Relaxed structures from a DFT study of these cases:
- tetrakis(dimethylamido)hafnium adsorbed on a full inhibitor layer of methanesulfonic acid (bound by MeSO3H + OH* → CH3SO3* + H2O; 4.2 per nm²) on amorphous HfO2 with 6.7 OH per nm²
- the reaction O-H* + Hf(NMe2)4 → O-Hf(NMe2)3* + HNMe2 (Hf(NMe2)4 = tetrakis(dimethylamido)hafnium) at a full inhibitor layer of methanesulfonic acid (bound by MeSO3H + OH* → CH3SO3* + H2O; 4.2 per nm²) on amorphous HfO2 with 6.7 OH per nm²
- the reaction Hf(NMe2)4 → HfC8H24N4(H)* (in which the surface's O-H bond parts, with what it took from the surface in brackets; Hf(NMe2)4 = tetrakis(dimethylamido)hafnium) at a full inhibitor layer of methanesulfonic acid (bound by MeSO3H + OH* → CH3SO3* + H2O; 4.2 per nm²) on amorphous HfO2 with 6.7 OH per nm²
- the reaction [CH3O3S]* + Hf(NMe2)4 → NMe2* + [CH3O3S]Hf(NMe2)3* (Hf(NMe2)4 = tetrakis(dimethylamido)hafnium) at a full inhibitor layer of methanesulfonic acid (bound by MeSO3H + OH* → CH3SO3* + H2O; 4.2 per nm²) on amorphous HfO2 with 6.7 OH per nm²
- tetrakis(dimethylamido)hafnium adsorbed on a full inhibitor layer of methanesulfonic acid (bound by MeSO3H + OH* → CH3SO3* + H2O; 4.2 per nm²), less one molecule per cell, on amorphous HfO2 with 6.7 OH per nm²
- the reaction O-H* + Hf(NMe2)4 → O-Hf(NMe2)3* + HNMe2 (Hf(NMe2)4 = tetrakis(dimethylamido)hafnium) at a full inhibitor layer of methanesulfonic acid (bound by MeSO3H + OH* → CH3SO3* + H2O; 4.2 per nm²), less one molecule per cell, on amorphous HfO2 with 6.7 OH per nm²
- the reaction [CH3O3S]* + Hf(NMe2)4 → NMe2* + [CH3O3S]Hf(NMe2)3* (Hf(NMe2)4 = tetrakis(dimethylamido)hafnium) at a full inhibitor layer of methanesulfonic acid (bound by MeSO3H + OH* → CH3SO3* + H2O; 4.2 per nm²), less one molecule per cell, on amorphous HfO2 with 6.7 OH per nm²
- the reaction Hf(NMe2)4 → HfC8H24N4(H)* (in which the surface's O-H bond parts, with what it took from the surface in brackets; Hf(NMe2)4 = tetrakis(dimethylamido)hafnium) at a full inhibitor layer of methanesulfonic acid (bound by MeSO3H + OH* → CH3SO3* + H2O; 4.2 per nm²), less one molecule per cell, on amorphous HfO2 with 6.7 OH per nm²

They can include metastable forms and reference structures, such as a clean host or a free molecule. Learned potentials proposed many of the starting structures, and made any amorphous part.

A slab (C13H48Hf29N4O73S5), relaxed in r2SCAN+rVV10 with the first 49 atoms held:
172
Lattice="11.0452 0 0 -0.3012 10.8186 0 0 0 35" pbc="T T F"
H 3.936 6.808 6
O 4.147 7.473 6.655
H 0.503 1.544 7.021
H 2.618 3.776 7.005
O 1.034 0.885 7.479
O 1.971 3.436 7.627
H 6.892 8.544 7.691
O 1.544 9.102 7.869
O 9.528 8.735 8.066
Hf 3.057 7.979 8.209
H 4.377 10.627 8.22
O 2.018 6.307 8.3
O 4.565 9.685 8.311
O 6.901 8.257 8.61
Hf -0.088 9.996 8.559
O 10.165 4.413 8.75
Hf 2.333 1.742 8.914
O 4.261 1.958 8.916
Hf 1.026 4.792 8.981
H 6.879 6.044 8.958
O 9.872 0.572 9.287
O 6.962 5.309 9.578
O 7.571 2.533 9.751
Hf 8.725 8.243 9.782
O 1.72 0.124 9.932
Hf 5.617 9.168 10.042
O 1.548 3.061 10.13
Hf 8.717 4.309 10.109
O 3.958 7.954 10.117
Hf 5.618 2.347 10.356
O 9.403 6.454 10.389
O 10.53 9.066 10.431
O 5.564 0.263 10.567
Hf 8.797 1.012 10.78
O 7.66 9.826 10.836
O 0.983 5.385 10.872
O 5.046 4.194 10.951
O 6.887 7.56 10.973
O 9.74 2.813 11.216
Hf 6.206 5.764 11.69
O 1.466 8.172 11.661
Hf 0.733 10.249 11.7
Hf -0.152 6.857 11.828
Hf 0.517 3.438 11.92
O 7.726 4.499 11.956
O 4.279 2.079 12.061
O 6.846 1.814 12.203
Hf 3.387 7.977 12.179
O 5.192 9.052 12.168
O 10.001 0.179 12.224
O 1.018 1.486 12.302
O 4.165 6.102 12.334
O 10.292 5.042 12.582
O 2.842 10.167 12.582
Hf 5.198 0.318 12.69
Hf 3.988 3.988 12.659
O 9.364 8.093 12.78
Hf 7.353 8.701 12.776
O 2.17 3.858 13.409
O 6.69 6.873 13.452
Hf 7.4 3.112 13.621
O 6.689 10.453 13.572
O 5.588 4.144 13.72
O 0.451 9.872 13.68
O 0.377 6.871 13.919
Hf 10.811 1.067 13.965
O -0.065 3.128 14.089
O 8.847 1.755 14.166
O 2.933 8.038 14.203
O 4.349 0.421 14.572
O 8.113 4.808 14.637
Hf 10.156 5.066 14.579
Hf 2.256 10.101 14.647
Hf 10.147 8.556 14.724
O 1.685 1.156 14.948
O 7.879 8.688 14.918
O 6.521 1.857 15.04
H 5.545 5.108 15.033
Hf 7.973 0.214 15.237
Hf 7.458 6.642 15.333
O 9.63 10.483 15.273
Hf 1.773 3.291 15.375
Hf 1.827 6.844 15.492
O 9.472 6.78 15.576
O 0.746 5.012 15.65
O 3.142 5.209 15.791
O 0.9 8.658 15.839
O 5.754 5.552 15.907
Hf 5.029 1.344 16.265
O 3.581 2.789 16.29
O 0.064 2.148 16.616
O 9.431 3.893 16.642
O 3.314 10.138 16.657
O 6.225 10.7 16.701
H 6.804 3.337 16.81
O 3.385 7.735 16.873
O 8.753 1.561 16.96
S 9.803 2.58 17.158
O 5.947 3.111 17.188
Hf 4.409 4.577 17.195
H 6.012 9.971 17.308
O 7.312 7.124 17.444
S 3.532 8.986 17.611
O 1.104 6.524 17.665
O 1.48 4.08 17.992
H 1.304 9.057 18.266
O 4.803 9.073 18.285
O 4.584 1.071 18.42
S 1.685 5.44 18.472
O 5.707 5.693 18.585
O 3.134 5.683 18.673
S 7.05 6.303 18.665
C 2.251 9.154 18.796
C 9.943 2.673 18.908
O 8.097 5.362 18.958
H 10.866 3.193 19.137
O 4.116 3.364 19.08
H 9.97 1.655 19.29
H 6.801 2.542 19.328
H 9.078 3.222 19.275
H 2.375 10.137 19.251
S 4.548 2.039 19.536
H 2.388 8.364 19.532
H 6.145 8.165 19.755
H 10.863 5.546 19.852
C 0.892 5.58 20.036
C 6.951 7.47 19.974
H 7.911 7.979 20.034
C 6.188 2.174 20.148
H 6.492 1.181 20.478
H 1.171 6.531 20.486
O 3.694 1.544 20.605
H 1.21 4.75 20.663
H 1.496 2.164 20.77
H 6.752 6.913 20.888
H 4.792 9.596 20.918
H 6.158 2.863 20.992
H 0.377 0.857 21.177
H 4.71 4.977 21.303
H 3.148 4.192 21.484
C 0.903 1.741 21.581
H 3.189 9.727 21.65
H 0.115 2.468 21.85
C 4.255 9.648 21.882
C 4.015 4.55 22.045
H 6.759 10.556 22.306
H 4.414 8.686 22.397
N 1.719 1.403 22.723
H 3.684 5.376 22.696
N 4.679 10.767 22.688
N 4.605 3.472 22.806
H 6.568 4.278 22.879
Hf 3.772 1.59 22.991
C 6.038 10.618 23.142
C 5.759 3.929 23.546
H 0.014 10.812 23.456
H 6.176 9.701 23.739
H 6.635 0.645 23.77
C 0.867 0.89 23.783
H 0.111 1.63 24.091
H 6.161 3.129 24.171
H 5.512 4.775 24.208
H 1.454 0.624 24.662
N 3.885 1.5 25.033
H 3.297 3.51 25.221
H 4.154 10.316 25.255
C 3.495 2.635 25.846
C 4.16 0.351 25.867
H 2.584 2.425 26.428
H 3.278 0.056 26.459
H 4.966 0.557 26.589
H 4.281 2.907 26.568

A slab (C13H48Hf29N4O73S5), relaxed in r2SCAN+rVV10 with the first 49 atoms held:
172
Lattice="11.0452 0 0 -0.3012 10.8186 0 0 0 35" pbc="T T F"
H 3.936 6.808 6
O 4.147 7.473 6.655
H 0.503 1.544 7.021
H 2.618 3.776 7.005
O 1.034 0.885 7.479
O 1.971 3.436 7.627
H 6.892 8.544 7.691
O 1.544 9.102 7.869
O 9.528 8.735 8.066
Hf 3.057 7.979 8.209
H 4.377 10.627 8.22
O 2.018 6.307 8.3
O 4.565 9.685 8.311
O 6.901 8.257 8.61
Hf -0.088 9.996 8.559
O 10.165 4.413 8.75
Hf 2.333 1.742 8.914
O 4.261 1.958 8.916
Hf 1.026 4.792 8.981
H 6.879 6.044 8.958
O 9.872 0.572 9.287
O 6.962 5.309 9.578
O 7.571 2.533 9.751
Hf 8.725 8.243 9.782
O 1.72 0.124 9.932
Hf 5.617 9.168 10.042
O 1.548 3.061 10.13
Hf 8.717 4.309 10.109
O 3.958 7.954 10.117
Hf 5.618 2.347 10.356
O 9.403 6.454 10.389
O 10.53 9.066 10.431
O 5.564 0.263 10.567
Hf 8.797 1.012 10.78
O 7.66 9.826 10.836
O 0.983 5.385 10.872
O 5.046 4.194 10.951
O 6.887 7.56 10.973
O 9.74 2.813 11.216
Hf 6.206 5.764 11.69
O 1.466 8.172 11.661
Hf 0.733 10.249 11.7
Hf -0.152 6.857 11.828
Hf 0.517 3.438 11.92
O 7.726 4.499 11.956
O 4.279 2.079 12.061
O 6.846 1.814 12.203
Hf 3.387 7.977 12.179
O 5.192 9.052 12.168
O 10.001 0.18 12.224
O 1.017 1.486 12.303
O 4.166 6.102 12.335
O 10.293 5.042 12.582
O 2.841 10.166 12.581
Hf 5.198 0.318 12.691
Hf 3.988 3.988 12.659
O 9.364 8.093 12.781
Hf 7.353 8.701 12.777
O 2.17 3.858 13.409
O 6.69 6.873 13.453
Hf 7.4 3.112 13.621
O 6.688 10.451 13.573
O 5.588 4.143 13.72
O 0.449 9.872 13.68
O 0.377 6.87 13.92
Hf 10.81 1.067 13.965
O -0.065 3.128 14.09
O 8.847 1.755 14.168
O 2.933 8.037 14.202
O 4.347 0.422 14.57
O 8.114 4.807 14.638
Hf 10.156 5.066 14.58
Hf 2.253 10.1 14.648
Hf 10.148 8.556 14.726
O 7.879 8.688 14.919
O 1.684 1.156 14.95
O 6.52 1.855 15.038
H 5.546 5.109 15.031
Hf 7.972 0.216 15.238
Hf 7.459 6.643 15.335
O 9.629 10.483 15.274
Hf 1.774 3.291 15.373
Hf 1.828 6.842 15.493
O 9.473 6.78 15.577
O 0.746 5.012 15.652
O 3.143 5.209 15.79
O 0.902 8.66 15.838
O 5.755 5.552 15.906
Hf 5.026 1.342 16.264
O 3.581 2.79 16.289
O 0.065 2.15 16.62
O 9.433 3.895 16.646
O 3.317 10.136 16.654
O 6.226 10.705 16.706
H 6.805 3.331 16.806
O 3.388 7.735 16.872
O 8.754 1.563 16.964
S 9.804 2.582 17.163
O 5.947 3.107 17.184
Hf 4.413 4.577 17.194
H 6.011 9.974 17.311
O 7.314 7.127 17.442
S 3.533 8.987 17.61
O 1.11 6.524 17.667
O 1.486 4.081 17.997
H 1.305 9.055 18.264
O 4.805 9.075 18.284
O 4.557 1.073 18.414
S 1.693 5.441 18.475
O 5.716 5.691 18.584
O 3.143 5.684 18.669
S 7.055 6.307 18.665
C 2.251 9.156 18.793
C 9.945 2.676 18.914
O 8.107 5.373 18.961
H 10.872 3.19 19.143
O 4.137 3.371 19.085
H 2.374 10.141 19.243
H 9.967 1.657 19.297
H 6.823 2.437 19.271
H 9.083 3.229 19.283
S 4.554 2.039 19.532
H 2.39 8.371 19.534
H 6.143 8.169 19.752
H 10.88 5.545 19.869
C 0.911 5.582 20.044
C 6.95 7.476 19.972
H 7.909 7.987 20.032
C 6.207 2.135 20.116
H 6.473 1.146 20.489
H 1.192 6.533 20.492
O 3.707 1.559 20.614
H 1.237 4.752 20.667
H 1.527 2.207 20.819
H 6.222 2.863 20.925
H 6.752 6.92 20.887
H 4.741 9.607 20.912
H 4.79 5.003 21.248
H 0.365 0.976 21.33
H 3.211 4.287 21.542
H 3.14 9.811 21.633
C 0.941 1.856 21.668
H 0.193 2.631 21.918
C 4.2 9.682 21.871
C 4.13 4.608 22.038
H 6.742 10.48 22.321
H 4.31 8.712 22.385
H 6.717 4.245 22.705
H 3.881 5.449 22.707
N 4.67 10.776 22.686
N 1.777 1.546 22.804
N 4.726 3.507 22.761
Hf 3.842 1.655 23.001
C 6.016 10.558 23.151
C 5.942 3.916 23.423
H 0.347 0.229 23.652
H 6.106 9.625 23.731
H 6.64 0.559 23.798
C 0.938 1.122 23.913
H 6.359 3.097 24.013
H 5.772 4.763 24.107
H 0.22 1.906 24.199
H 1.541 0.884 24.79
N 4.037 1.594 25.039
H 3.656 3.651 25.246
H 4.12 10.364 25.251
C 4.241 0.426 25.867
C 3.798 2.762 25.864
H 3.365 0.221 26.505
H 5.099 0.556 26.546
H 2.9 2.641 26.49
H 4.64 2.953 26.548

A slab (C13H48Hf29N4O73S5), relaxed in r2SCAN+rVV10 with the first 49 atoms held:
172
Lattice="11.0452 0 0 -0.3012 10.8186 0 0 0 35" pbc="T T F"
H 3.936 6.808 6
O 4.147 7.473 6.655
H 0.503 1.544 7.021
H 2.618 3.776 7.005
O 1.034 0.885 7.479
O 1.971 3.436 7.627
H 6.892 8.544 7.691
O 1.544 9.102 7.869
O 9.528 8.735 8.066
Hf 3.057 7.979 8.209
H 4.377 10.627 8.22
O 2.018 6.307 8.3
O 4.565 9.685 8.311
O 6.901 8.257 8.61
Hf -0.088 9.996 8.559
O 10.165 4.413 8.75
Hf 2.333 1.742 8.914
O 4.261 1.958 8.916
Hf 1.026 4.792 8.981
H 6.879 6.044 8.958
O 9.872 0.572 9.287
O 6.962 5.309 9.578
O 7.571 2.533 9.751
Hf 8.725 8.243 9.782
O 1.72 0.124 9.932
Hf 5.617 9.168 10.042
O 1.548 3.061 10.13
Hf 8.717 4.309 10.109
O 3.958 7.954 10.117
Hf 5.618 2.347 10.356
O 9.403 6.454 10.389
O 10.53 9.066 10.431
O 5.564 0.263 10.567
Hf 8.797 1.012 10.78
O 7.66 9.826 10.836
O 0.983 5.385 10.872
O 5.046 4.194 10.951
O 6.887 7.56 10.973
O 9.74 2.813 11.216
Hf 6.206 5.764 11.69
O 1.466 8.172 11.661
Hf 0.733 10.249 11.7
Hf -0.152 6.857 11.828
Hf 0.517 3.438 11.92
O 7.726 4.499 11.956
O 4.279 2.079 12.061
O 6.846 1.814 12.203
Hf 3.387 7.977 12.179
O 5.192 9.052 12.168
O 10.004 0.177 12.22
O 1.019 1.487 12.302
O 4.164 6.102 12.333
O 10.296 5.042 12.585
O 2.843 10.167 12.583
Hf 5.195 0.317 12.69
Hf 3.989 3.988 12.658
O 9.364 8.091 12.78
Hf 7.352 8.703 12.776
O 2.171 3.86 13.41
O 6.683 6.876 13.451
Hf 7.402 3.112 13.62
O 6.686 10.455 13.573
O 5.588 4.142 13.719
O 0.452 9.872 13.68
O 0.379 6.869 13.925
Hf 10.811 1.065 13.962
O -0.063 3.127 14.093
O 8.848 1.753 14.159
O 2.933 8.038 14.205
O 4.349 0.43 14.571
O 8.115 4.816 14.623
Hf 10.16 5.067 14.585
Hf 10.148 8.555 14.725
Hf 2.257 10.102 14.65
O 7.88 8.687 14.916
O 1.681 1.156 14.951
H 5.546 5.095 15.042
O 6.53 1.87 15.054
Hf 7.976 0.214 15.237
Hf 7.456 6.638 15.328
O 9.632 10.482 15.271
Hf 1.773 3.29 15.37
Hf 1.828 6.848 15.501
O 9.47 6.78 15.578
O 0.748 5.01 15.665
O 3.142 5.211 15.803
O 0.901 8.663 15.838
O 5.757 5.54 15.916
Hf 5.035 1.35 16.266
O 3.578 2.791 16.297
O 0.076 2.166 16.64
O 9.42 3.888 16.612
O 3.315 10.147 16.659
O 6.222 10.694 16.692
O 8.766 1.552 16.949
H 6.799 3.344 16.863
O 3.382 7.748 16.881
S 9.799 2.587 17.152
O 5.938 3.111 17.228
Hf 4.401 4.578 17.209
H 6.007 9.97 17.304
O 7.313 7.113 17.435
S 3.523 9 17.622
O 1.106 6.548 17.679
O 1.442 4.112 18.057
H 1.291 9.109 18.255
O 4.791 9.085 18.306
O 4.612 1.069 18.404
S 1.685 5.474 18.501
O 5.704 5.702 18.598
O 3.143 5.698 18.67
S 7.057 6.292 18.655
C 2.234 9.174 18.796
C 9.891 2.704 18.902
O 8.093 5.335 18.934
O 4.032 3.335 19.094
H 8.998 3.228 19.235
H 10.79 3.255 19.153
H 9.935 1.689 19.289
H 2.374 10.14 19.284
S 4.438 1.998 19.535
H 2.343 8.365 19.515
H 6.648 2.684 19.602
H 6.256 8.214 19.714
H -0.135 5.578 19.947
C 7.008 7.469 19.957
H 8 7.913 20.03
C 0.943 5.668 20.084
H 0.367 0.173 20.231
C 6.007 2.157 20.307
H 6.375 1.155 20.518
O 3.496 1.434 20.49
H 1.193 6.653 20.474
H 1.139 1.698 20.678
H 1.328 4.888 20.738
H 6.756 6.938 20.873
H 4.438 8.421 20.946
C 0.631 0.824 21.087
H 5.861 2.714 21.233
H 10.722 1.158 21.531
H 2.88 3.561 21.614
H 6.502 9.936 21.629
H 0.215 9.07 21.809
H 2.979 8.656 21.914
C 4.073 8.718 21.94
N 1.451 0.138 22.054
H 4.355 4.406 22.083
N 4.494 10.052 22.315
C 3.521 3.79 22.467
C 5.914 10.133 22.543
C 0.437 9.819 22.593
Hf 3.359 0.635 22.712
H 4.424 7.961 22.662
H 6.493 0.308 22.905
H 10.512 10.11 23.029
N 3.975 2.578 23.108
H 2.955 4.432 23.161
H 6.251 9.402 23.296
H 1.018 9.329 23.376
H 5.695 3.449 23.991
C 4.785 2.891 24.269
N 3.111 0.045 24.657
H 5.091 1.978 24.784
H 4.15 9.27 24.82
H 1.687 1.58 24.862
H 4.24 3.517 24.995
C 2.134 0.768 25.445
C 3.411 9.8 25.421
H 1.314 0.115 25.783
H 2.662 9.066 25.767
H 2.584 1.216 26.345
H 3.914 10.179 26.326

A slab (C5H24Hf28O73S5), relaxed in r2SCAN+rVV10 with the first 49 atoms held:
135
Lattice="11.0452 0 0 -0.3012 10.8186 0 0 0 30" pbc="T T F"
H 3.936 6.808 6
O 4.147 7.473 6.655
H 0.503 1.544 7.021
H 2.618 3.776 7.005
O 1.034 0.885 7.479
O 1.971 3.436 7.627
H 6.892 8.544 7.691
O 1.544 9.102 7.87
O 9.528 8.735 8.066
Hf 3.057 7.979 8.209
H 4.377 10.627 8.22
O 2.018 6.307 8.3
O 4.565 9.685 8.312
O 6.901 8.257 8.61
Hf -0.088 9.996 8.559
O 10.165 4.413 8.75
Hf 2.333 1.742 8.914
O 4.261 1.958 8.916
Hf 1.026 4.792 8.981
H 6.879 6.044 8.958
O 9.872 0.572 9.287
O 6.962 5.309 9.578
O 7.571 2.533 9.751
Hf 8.725 8.243 9.782
O 1.72 0.124 9.932
Hf 5.617 9.168 10.042
O 1.548 3.061 10.13
Hf 8.717 4.309 10.109
O 3.958 7.954 10.117
Hf 5.618 2.347 10.356
O 9.403 6.454 10.389
O 10.53 9.066 10.431
O 5.564 0.263 10.567
Hf 8.797 1.012 10.78
O 7.66 9.826 10.836
O 0.983 5.385 10.872
O 5.046 4.194 10.951
O 6.887 7.56 10.973
O 9.74 2.813 11.216
Hf 6.206 5.764 11.69
O 1.466 8.172 11.661
Hf 0.733 10.249 11.7
Hf -0.152 6.857 11.828
Hf 0.517 3.438 11.92
O 7.726 4.499 11.956
O 4.279 2.079 12.061
O 6.846 1.814 12.203
Hf 3.387 7.977 12.179
O 5.192 9.052 12.168
O 10.002 0.179 12.223
O 1.019 1.487 12.303
O 4.165 6.103 12.335
O 10.292 5.043 12.581
O 2.842 10.167 12.581
Hf 5.196 0.318 12.691
Hf 3.989 3.988 12.659
O 9.363 8.092 12.779
Hf 7.353 8.702 12.776
O 2.17 3.863 13.408
O 6.687 6.873 13.453
Hf 7.399 3.109 13.623
O 6.689 10.454 13.571
O 5.589 4.144 13.719
O 0.45 9.872 13.68
O 0.376 6.871 13.92
Hf 10.811 1.067 13.965
O -0.064 3.13 14.091
O 8.849 1.755 14.167
O 2.933 8.037 14.203
O 4.352 0.422 14.572
O 8.116 4.807 14.635
Hf 10.157 5.069 14.578
Hf 2.257 10.105 14.647
Hf 10.146 8.556 14.724
O 1.685 1.157 14.948
O 7.878 8.687 14.916
H 5.545 5.098 15.041
O 6.528 1.861 15.051
Hf 7.972 0.214 15.236
Hf 7.455 6.637 15.331
O 9.63 10.482 15.273
Hf 1.775 3.297 15.371
Hf 1.828 6.847 15.493
O 9.469 6.78 15.577
O 0.744 5.016 15.656
O 3.141 5.211 15.799
O 0.898 8.659 15.839
O 5.759 5.538 15.916
Hf 5.029 1.342 16.275
O 3.587 2.792 16.272
O 0.069 2.154 16.617
O 9.425 3.889 16.648
O 3.313 10.14 16.651
O 6.227 10.693 16.7
H 6.799 3.326 16.828
O 3.377 7.742 16.879
O 8.763 1.551 16.965
S 9.806 2.577 17.159
O 5.947 3.098 17.216
Hf 4.406 4.561 17.204
H 6.013 9.964 17.306
O 7.308 7.121 17.443
S 3.52 8.995 17.614
O 1.097 6.53 17.686
O 1.49 4.09 17.993
H 1.289 9.087 18.253
O 4.786 9.082 18.301
O 4.557 1.079 18.395
S 1.702 5.447 18.474
O 5.73 5.668 18.598
O 3.152 5.702 18.654
S 7.058 6.306 18.668
C 2.233 9.175 18.79
C 9.954 2.669 18.91
O 8.125 5.396 18.983
H 10.864 3.214 19.132
O 4.052 3.358 19.078
H 2.367 10.155 19.248
H 10.013 1.649 19.284
H 9.074 3.188 19.283
S 4.415 2.007 19.547
H 6.679 2.552 19.452
H 2.355 8.38 19.522
H 6.113 8.163 19.741
H -0.111 5.464 19.938
C 6.936 7.49 19.963
H 7.885 8.022 20.008
C 0.966 5.563 20.067
C 6.035 2.151 20.231
H 6.354 1.158 20.543
O 3.526 1.491 20.549
H 1.208 6.535 20.492
H 1.375 4.76 20.678
H 6.761 6.939 20.885
H 5.98 2.826 21.082

A slab (C13H48Hf29N4O73S5), relaxed in r2SCAN+rVV10 with the first 49 atoms held:
172
Lattice="11.0452 0 0 -0.3012 10.8186 0 0 0 35" pbc="T T F"
H 3.936 6.808 6
O 4.147 7.473 6.655
H 0.503 1.544 7.021
H 2.618 3.776 7.005
O 1.034 0.885 7.479
O 1.971 3.436 7.627
H 6.892 8.544 7.691
O 1.544 9.102 7.869
O 9.528 8.735 8.066
Hf 3.057 7.979 8.209
H 4.377 10.627 8.22
O 2.018 6.307 8.3
O 4.565 9.685 8.311
O 6.901 8.257 8.61
Hf -0.088 9.996 8.559
O 10.165 4.413 8.75
Hf 2.333 1.742 8.914
O 4.261 1.958 8.916
Hf 1.026 4.792 8.981
H 6.879 6.044 8.958
O 9.872 0.572 9.287
O 6.962 5.309 9.578
O 7.571 2.533 9.751
Hf 8.725 8.243 9.782
O 1.72 0.124 9.932
Hf 5.617 9.168 10.042
O 1.548 3.061 10.13
Hf 8.717 4.309 10.109
O 3.958 7.954 10.117
Hf 5.618 2.347 10.356
O 9.403 6.454 10.389
O 10.53 9.066 10.431
O 5.564 0.263 10.567
Hf 8.797 1.012 10.78
O 7.66 9.826 10.836
O 0.983 5.385 10.872
O 5.046 4.194 10.951
O 6.887 7.56 10.973
O 9.74 2.813 11.216
Hf 6.206 5.764 11.69
O 1.466 8.172 11.661
Hf 0.733 10.249 11.7
Hf -0.152 6.857 11.828
Hf 0.517 3.438 11.92
O 7.726 4.499 11.956
O 4.279 2.079 12.061
O 6.846 1.814 12.203
Hf 3.387 7.977 12.179
O 5.192 9.052 12.168
O 9.962 0.181 12.242
O 0.995 1.479 12.302
O 4.173 6.126 12.365
O 2.797 10.173 12.539
Hf 5.233 0.312 12.634
O 10.295 5.052 12.633
Hf 4.05 3.941 12.797
O 9.36 8.122 12.776
Hf 7.353 8.705 12.794
O 2.106 4.011 13.239
O 6.761 6.88 13.485
Hf 7.455 3.239 13.563
O 5.781 4.367 13.604
O 6.703 10.472 13.612
O 0.409 9.883 13.665
Hf 10.764 1.055 13.948
O 0.386 6.902 13.913
O -0.029 3.122 14.088
O 8.847 1.8 14.176
O 2.935 8.092 14.243
O 4.415 0.187 14.53
Hf 10.319 5.101 14.633
Hf 2.235 10.063 14.606
O 8.265 4.81 14.711
Hf 10.116 8.593 14.69
O 1.689 1.126 14.875
O 3.842 2.995 14.909
O 7.912 8.656 14.953
O 6.546 2.052 15.06
Hf 1.826 3.148 15.157
Hf 7.934 0.345 15.255
Hf 7.555 6.623 15.348
O 9.573 10.511 15.289
O 1.047 4.989 15.633
O 9.59 6.808 15.566
Hf 1.77 6.965 15.579
O 0.94 8.827 15.824
Hf 4.883 1.556 15.877
H 5.129 5.871 15.909
O 0.069 2.068 16.513
O 5.85 6.218 16.471
O 3.33 6.308 16.483
O 6.368 0.098 16.641
O 3.311 0.147 16.828
O 9.631 3.957 16.816
O 8.753 1.659 17
S 9.901 2.573 17.182
H 5.925 10.123 17.177
O 2.52 3.107 17.324
H 8.699 9.733 17.4
O 0.733 6.924 17.591
O 8.063 7.064 17.596
O 3.609 8.805 17.567
O 4.803 2.466 17.806
H 0.971 9.382 17.971
Hf 4.461 6.892 18.052
O 6.152 8.439 18.133
S 3.175 10.13 18.06
S 3.655 3.316 18.229
O 4.116 4.671 18.407
C 8.502 9.496 18.444
S 7.525 8.034 18.552
H 6.977 5.021 18.746
C 1.547 9.97 18.689
H 1.449 0.162 18.767
C 10.257 2.478 18.905
S 1.21 6.388 18.878
H 9.444 9.274 18.942
H 7.975 10.307 18.944
O 1.159 4.955 19.009
O 4.027 10.712 19.049
H 10.566 1.453 19.102
H 0.005 3.192 19.114
H 7.282 3.319 19.121
O 2.543 6.959 19.198
H 9.359 2.71 19.469
C 7.355 4.344 19.507
H 2.838 1.716 19.731
H 8.405 4.592 19.677
H 1.635 9.497 19.665
C 3.171 2.745 19.814
O 5.145 6.563 19.795
H 10.162 6.662 19.866
O 7.651 7.594 19.932
C 0.115 7.032 20.094
H 0.125 8.118 20.086
H 2.389 3.416 20.16
H 4.048 2.79 20.459
H 5.613 4.487 20.49
N 6.597 4.522 20.746
H 6.23 10.583 21.041
H 0.447 6.658 21.06
H 3.184 5.703 21.162
H 6.696 2.464 21.306
H 3.851 9.987 21.499
H 9.008 5.511 21.614
Hf 6.031 6.834 21.591
C 6.871 3.464 21.722
H 7.492 9.541 21.743
C 6.471 9.908 21.883
H 7.911 3.524 22.044
N 5.544 8.807 21.976
C 3.267 5.536 22.237
H 3.507 8.437 22.299
C 4.208 9.275 22.262
H 3.038 4.477 22.451
H 6.237 3.613 22.596
C 8.98 6.003 22.589
H 9.836 6.699 22.638
N 4.582 5.898 22.71
H 2.474 6.122 22.736
N 7.733 6.686 22.79
H 6.466 10.527 22.797
H 4.156 9.795 23.234
H 9.17 5.234 23.359
C 7.781 7.44 24.028
H 8.619 8.158 24.033
C 4.699 5.627 24.128
H 6.859 8.006 24.176
H 4.488 4.569 24.355
H 5.703 5.85 24.488
H 3.984 6.224 24.718
H 7.921 6.785 24.904
